Relaxed structures: amorphous Zr56Y44 oxide

A learned potential made each cell by melting and quenching, and DFT then relaxed it at 0 K.

A cell of the glass, with its volume free (O66Y16Zr21), relaxed in r2SCAN+rVV10:
103
Lattice="10.9297 0 0 0 10.9297 0 0 0 10.9297" pbc="T T T"
O 0.088 1.764 0.072
Y 5.06 2.79 0.131
O 10.077 4.313 0.25
O 6.477 4.57 0.311
O 9.147 10.82 0.268
O 1.893 3.5 0.424
Zr 0.353 10.807 0.482
O 1.201 6.694 0.603
O 8.64 7.185 0.561
O 5.697 7.722 0.623
O 2.09 9.453 0.833
O 4.024 5.732 1.166
O 6.962 10.055 1.166
Zr 10.091 5.957 1.52
Zr 7.828 1.065 1.575
Zr 9.047 8.953 1.658
Zr 0.445 2.888 1.805
O 4.448 9.695 1.811
Y 3.399 7.697 1.928
O 1.335 0.984 2.034
Y 6.569 6.081 2.031
O 4.022 2.33 2.099
Zr 3.22 0.408 2.188
O 9.451 2.111 2.348
O 10.632 10.039 2.377
O 6.576 2.287 2.473
O 0.48 4.79 2.527
O 8.556 5.214 2.567
O 10.275 7.614 2.842
Zr 6.135 9.244 2.886
O 7.721 7.975 3.006
O 8.042 10.641 3.322
O 5.112 7.423 3.403
O 2.205 7.039 3.559
O 2.481 9.817 3.605
Y 7.969 3.552 3.832
O 5.985 4.73 3.779
Zr 4.649 2.963 3.942
Y 10.379 0.67 4.009
O 0.835 2.62 4.03
Zr 0.917 8.464 4.109
O 5.408 10.657 4.077
O 3.224 1.26 4.29
O 3.559 4.601 4.336
Y 1.44 5.156 4.386
O 8.719 1.703 4.94
O 6.254 2.34 5.121
Zr 4.95 6.117 5.11
Y 8.842 7.751 5.068
Zr 7.137 0.387 5.169
O 10.381 9.561 5.171
O 0.117 6.801 5.267
Zr 3.582 10.316 5.331
O 6.858 6.696 5.6
O 8.674 4.492 5.729
Zr 1.848 2.163 5.842
O 7.447 9.415 5.898
O 4.56 8.565 5.969
O 2.054 8.912 6.003
O 3.873 2.739 6.232
O 0.08 1.191 6.262
O 1.235 4.097 6.37
O 5.329 0.189 6.536
O 3.169 6.241 6.517
O 2.513 0.333 6.816
O 5.475 4.756 6.764
Y 9.286 2.663 6.872
Zr 7.52 5.465 7.121
Zr 5.778 2.397 7.157
Y 0.438 10.075 7.204
O 7.563 1.016 7.29
Y 0.149 5.988 7.344
O 9.051 7.104 7.268
Zr 5.988 9.292 7.326
Zr 3.226 7.91 7.574
Y 3.251 4.312 7.682
O 7.308 3.501 7.977
O 5.316 7.496 8.106
O 1.078 7.964 8.213
O 2.04 2.363 8.295
O 9.792 4.501 8.275
O 9.538 9.95 8.435
O 4.116 9.808 8.563
O 4.767 1.983 8.838
Zr 3.084 0.704 8.906
O 9.514 2.001 8.96
O 1.559 5.18 8.971
O 7.506 6.025 9.133
Zr 8.359 0.429 9.194
O 6.995 9.561 9.172
Y 8.728 8.001 9.309
Y 0.404 3.269 9.474
O 1.37 10.501 9.454
O 4.128 4.472 9.701
O 3.247 7.349 9.788
Y 8.205 3.968 9.983
Y 5.43 6.238 9.965
Zr 1.425 8.29 10.243
O 7.166 1.742 10.622
Y 5.228 9.67 10.647
Zr 2.537 5.271 10.842
O 10.453 8.753 10.81
O 3.837 0.652 10.923

A cell of the glass, with its volume free (O64Y16Zr20), relaxed in r2SCAN+rVV10:
100
Lattice="10.9696 0 0 0 10.9696 0 0 0 10.9696" pbc="T T T"
O 9.357 6.76 0.045
Zr 10.965 2.424 0.059
O 9.581 4.065 0.06
O 4.883 8.261 0.608
Zr 1.817 10.23 0.594
Zr 9.148 8.679 0.699
O 3.966 3.198 0.767
Zr 2.394 4.774 1.033
O 4.352 5.744 1
O 0.281 8.859 1.07
O 6.928 2.566 1.298
O 0.687 6.129 1.286
O 6.09 0.128 1.555
O 1.12 3.24 1.585
Zr 6.014 4.411 1.606
Zr 9.704 5.38 1.596
O 9.765 1.617 1.703
Y 4.257 1.324 2.02
O 2.648 8.785 1.998
O 8.49 9.996 2.094
O 2.078 0.479 2.339
Zr 7.87 1.065 2.397
O 7.834 5.067 2.369
Zr 4.257 7.329 2.425
O 9.566 7.481 2.437
Zr 0.854 7.635 2.85
O 2.646 5.625 2.891
Y 0.505 1.821 3.273
O 5.235 2.87 3.345
O 10.252 4.26 3.296
O 5.385 5.736 3.274
O 5.752 8.312 3.648
O 0.531 9.49 3.809
O 4.279 10.961 3.762
O 7.935 2.575 3.893
Y 8.4 8.628 3.908
Zr 2.557 9.927 3.974
O 2.842 7.827 4.145
O 7.023 0.188 4.212
O 2.143 3.062 4.362
Y 3.992 4.352 4.353
Zr 8.457 4.551 4.384
O 0.212 6.723 4.461
O 8.242 6.577 4.751
Y 0.725 4.644 4.967
Zr 5.524 9.953 5.021
O 10.26 1.288 5.063
Zr 6.324 2.114 5.111
Y 6.155 6.628 5.24
O 1.79 0.315 5.271
O 6.69 4.358 5.499
O 9.52 9.038 5.639
Zr 10.907 10.436 5.795
O 4.227 5.906 5.928
O 3.7 9.404 5.915
O 9.74 4.506 5.962
O 4.596 2.987 6.074
O 6.501 8.589 6.226
Y 2.666 1.953 6.328
Zr 2.861 7.413 6.267
O 5.4 0.529 6.359
O 1.516 5.951 6.572
Y 10.428 7.162 6.552
O 7.513 1.936 6.797
O 1.159 8.767 6.77
O 1.004 3.221 6.963
Y 9.752 2.548 7.061
O 10.637 0.363 7.584
Y 5.877 4.164 7.649
O 8.692 7.415 7.85
O 8.048 10.269 7.888
Zr 6.522 0.644 8.063
O 3.603 7.627 8.129
Zr 7.09 8.418 8.184
Y 3.148 9.835 8.206
O 3.095 1.109 8.316
O 7.997 3.941 8.337
Y 1.651 4.751 8.431
O 6.274 6.441 8.365
O 10.817 6.015 8.701
O 3.927 4.257 8.815
O 5.404 9.944 8.845
O 5.709 2.268 9.095
Zr 9.58 10.94 9.218
O 9.735 2.079 9.348
Y 8.569 5.754 9.26
Zr 3.691 2.372 9.783
Y 4.544 6.439 9.858
O 2.097 9.106 9.942
O 10.013 9.128 9.852
O 7.622 0.559 10.028
O 1.718 3.14 10.033
Y 7.725 2.809 10.247
Y 0.642 7.407 10.231
O 2.348 5.947 10.269
O 7.341 8.71 10.398
O 0.389 0.449 10.69
O 6.607 4.847 10.706
O 3.779 0.339 10.967
Zr 5.782 9.943 10.961

A cell of the glass, with its volume free (O66Y16Zr21), relaxed in r2SCAN+rVV10:
103
Lattice="11.0326 0 0 0 11.0326 0 0 0 11.0326" pbc="T T T"
Y 7.56 1.534 0.044
O 0.829 3.466 0.144
O 10.829 8.562 0.14
Y 6.342 5.704 0.332
O 8.739 6.211 0.3
O 1.575 0.955 0.685
O 9.769 2.294 0.671
Zr 9.837 4.418 0.655
O 7.48 3.741 0.842
O 0.378 5.839 1.122
Y 5.839 9.63 1.102
Y 1.442 9.769 1.052
Zr 3.881 1.176 1.159
O 3.35 3.273 1.24
O 3.671 10.158 1.47
O 5.817 0.939 1.628
Y 9.092 8.243 1.575
Zr 1.296 2.615 1.992
O 7.772 10.099 2.035
Y 9.539 0.542 2.222
O 1.959 7.893 2.171
O 10.624 9.804 2.368
O 5.733 5.131 2.527
O 5.138 8.094 2.498
O 9.472 4.37 2.654
Zr 7.378 3.753 2.931
O 7.677 6.97 2.86
O 2.883 1.686 3.012
O 1.453 4.192 3.244
Zr 1.139 6.25 3.234
O 10.339 7.344 3.187
O 0.066 1.698 3.266
O 8.165 1.909 3.264
Y 3.828 4.004 3.302
Zr 3.398 8.753 3.364
O 1.895 10.183 3.645
O 3.299 6.13 3.668
Zr 5.845 6.76 3.845
Y 6.469 0.611 3.879
O 5.727 2.825 3.894
O 4.293 10.7 4.243
Zr 8.989 6.386 4.431
Y 10.275 3.325 4.534
Y 0.072 9.216 4.453
O 7.957 4.638 4.656
Zr 2.504 0.675 4.861
O 10.771 5.433 4.922
O 1.501 7.5 4.949
O 6.851 9.754 4.911
O 4.469 8.088 5.04
O 9.433 10.664 5.186
O 3.398 2.79 5.272
O 5.234 5.264 5.422
O 7.222 7.154 5.428
O 9.76 7.878 5.773
O 0.895 1.994 5.898
Zr 5.38 3.089 5.959
Y 3.34 6.476 6.027
O 5.916 1.208 6.132
Y 5.032 9.915 6.181
O 0.963 10.453 6.217
O 9.268 2.441 6.261
Zr 8.198 9.2 6.256
Zr 10.361 0.678 6.688
O 1.837 4.922 6.735
O 3.36 0.308 6.796
Y 0.282 6.565 6.849
Zr 2.271 3.038 7.026
Zr 6.703 5.898 7.049
O 6.855 3.869 7.108
O 8.989 5.448 7.329
O 6.772 10.198 7.525
O 2.286 7.698 7.594
O 4.924 6.691 7.703
O 9.505 10.076 7.725
O 4.217 3.051 7.78
O 7.668 7.744 7.855
Zr 8.642 3.335 8.022
Y 2.239 9.823 8.073
Y 5.425 1.094 8.515
O 9.986 1.716 8.547
O 4.439 9.311 8.464
O 1.633 2.459 8.863
O 10.665 7.345 8.906
O 7.255 2.195 9.099
Zr 6.474 8.972 9.107
O 6.977 5.6 9.196
Zr 8.776 6.44 9.257
Zr 3.808 7.113 9.385
O 2.145 5.754 9.513
O 0.739 10.675 9.478
O 9.588 4.401 9.598
Zr 9.932 9.654 9.655
Zr 0.193 1.66 10.146
Y 3.076 3.751 10.15
O 8.266 8.522 10.231
O 6.395 10.71 10.195
O 4.209 1.658 10.279
O 4.465 5.434 10.415
O 2.384 8.326 10.368
Zr 0.913 6.928 10.543
O 5.5 7.881 10.601
O 9.439 0.08 10.872
